Relaxed crystal structures

KPb2V3O12 (R-3c), relaxed in r2SCAN+U:
{"group": "R-3c", "cell": {"a": 9.355, "c": 24.772}, "sites": [["K", "6b", 0, 0, 0], ["Pb", "12c", 0, 0, 0.1464], ["V", "18e", 0.2882, 0, 0.25], ["O", "36f", 0.1705, -0.0345, 0.1939], ["O", "36f", 0.1878, 0.1624, 0.0911]]}

NiIn3V4O16 (C2/m), relaxed in r2SCAN+U:
{"group": "C2/m", "cell": {"a": 8.369, "b": 5.686, "c": 13, "beta": 90.63}, "sites": [["Ni", "2a", 0, 0, 0], ["In", "4i", -0.0042, 0, 0.2415], ["In", "2c", 0, 0, 0.5], ["V", "4i", 0.3531, 0, 0.1147], ["V", "4i", 0.6353, 0, 0.371], ["O", "8j", 0.4726, 0.2577, 0.1131], ["O", "8j", 0.5187, 0.2584, 0.3708], ["O", "4i", 0.2185, 0, 0.0175], ["O", "4i", 0.252, 0, 0.2232], ["O", "4i", 0.745, 0, 0.2654], ["O", "4i", 0.7486, 0, 0.4768]]}

Tl4PbCdV6O24 (C2/m), relaxed in r2SCAN+U:
{"group": "C2/m", "cell": {"a": 8.668, "b": 17.476, "c": 6.895, "beta": 89.65}, "sites": [["Pb", "2a", 0, 0, 0], ["Cd", "2c", 0, 0, 0.5], ["Tl", "4g", 0, 0.3324, 0], ["Tl", "4h", 0, 0.334, 0.5], ["V", "4i", 0.3586, 0, 0.2484], ["V", "8j", 0.3611, 0.3339, 0.2454], ["O", "8j", 0.4737, 0.0838, 0.2476], ["O", "8j", 0.4761, 0.2502, 0.2505], ["O", "8j", 0.4749, 0.4181, 0.2365], ["O", "4i", 0.2451, 0, 0.0481], ["O", "4i", 0.2546, 0, 0.4461], ["O", "8j", 0.2528, 0.3317, 0.0479], ["O", "8j", 0.2521, 0.3355, 0.4454]]}

PbZnIn4V6O24 (C2/m), relaxed in r2SCAN+U:
{"group": "C2/m", "cell": {"a": 8.503, "b": 17.249, "c": 6.602, "beta": 89.5}, "sites": [["Pb", "2a", 0, 0, 0], ["Zn", "2c", 0, 0, 0.5], ["In", "4g", 0, 0.3342, 0], ["In", "4h", 0, 0.3325, 0.5], ["V", "4i", 0.3564, 0, 0.2522], ["V", "8j", 0.3609, 0.3337, 0.2503], ["O", "8j", 0.4732, 0.0853, 0.2528], ["O", "8j", 0.4763, 0.2479, 0.2484], ["O", "8j", 0.4765, 0.4194, 0.2528], ["O", "4i", 0.2512, 0, 0.036], ["O", "4i", 0.2371, 0, 0.4476], ["O", "8j", 0.2489, 0.3341, 0.0456], ["O", "8j", 0.2484, 0.3331, 0.4566]]}

AgIn5V6O24 (P-1), relaxed in r2SCAN+U:
{"group": "P-1", "cell": {"a": 8.469, "b": 9.642, "c": 6.69, "alpha": 88.07, "beta": 90.91, "gamma": 116.48}, "sites": [["Ag", "1a", 0, 0, 0], ["In", "1b", 0, 0, 0.5], ["In", "2i", 0.3247, 0.6652, -0.0008], ["In", "2i", 0.3397, 0.6696, 0.4997], ["V", "2i", 0.3545, 0.0005, 0.2474], ["V", "2i", 0.6968, 0.6701, 0.2411], ["V", "2i", 0.0293, 0.3383, 0.2657], ["O", "2i", 0.5557, 0.1722, 0.2511], ["O", "2i", 0.3906, 0.8344, 0.2425], ["O", "2i", 0.723, 0.498, 0.2462], ["O", "2i", 0.231, 0.5126, 0.2563], ["O", "2i", 0.8996, 0.8492, 0.2386], ["O", "2i", 0.0752, 0.1826, 0.2894], ["O", "2i", 0.2346, 0.0036, 0.0437], ["O", "2i", 0.2487, -0.0058, 0.4546], ["O", "2i", 0.5782, 0.6681, 0.042], ["O", "2i", 0.9171, 0.3282, 0.0528], ["O", "2i", 0.5873, 0.6701, 0.4447], ["O", "2i", 0.9102, 0.3366, 0.4623]]}

NiIn5V6O24 (P-1), relaxed in r2SCAN+U:
{"group": "P-1", "cell": {"a": 8.43, "b": 9.568, "c": 6.549, "alpha": 89.12, "beta": 90.66, "gamma": 116.38}, "sites": [["Ni", "1a", 0, 0, 0], ["In", "1b", 0, 0, 0.5], ["In", "2i", 0.3279, 0.6616, -0.0001], ["In", "2i", 0.3369, 0.6695, 0.4999], ["V", "2i", 0.3483, 0, 0.2432], ["V", "2i", 0.7012, 0.6734, 0.2404], ["V", "2i", 0.0283, 0.3299, 0.2507], ["O", "2i", 0.5533, 0.1701, 0.2453], ["O", "2i", 0.3857, 0.8322, 0.2416], ["O", "2i", 0.7291, 0.4999, 0.2507], ["O", "2i", 0.2324, 0.5034, 0.2554], ["O", "2i", 0.9025, 0.8497, 0.2285], ["O", "2i", 0.0587, 0.1606, 0.2471], ["O", "2i", 0.2198, 0.0011, 0.0444], ["O", "2i", 0.2495, -0.0024, 0.4597], ["O", "2i", 0.582, 0.6656, 0.0353], ["O", "2i", 0.9192, 0.3344, 0.0399], ["O", "2i", 0.5909, 0.6764, 0.4479], ["O", "2i", 0.9121, 0.3276, 0.4557]]}
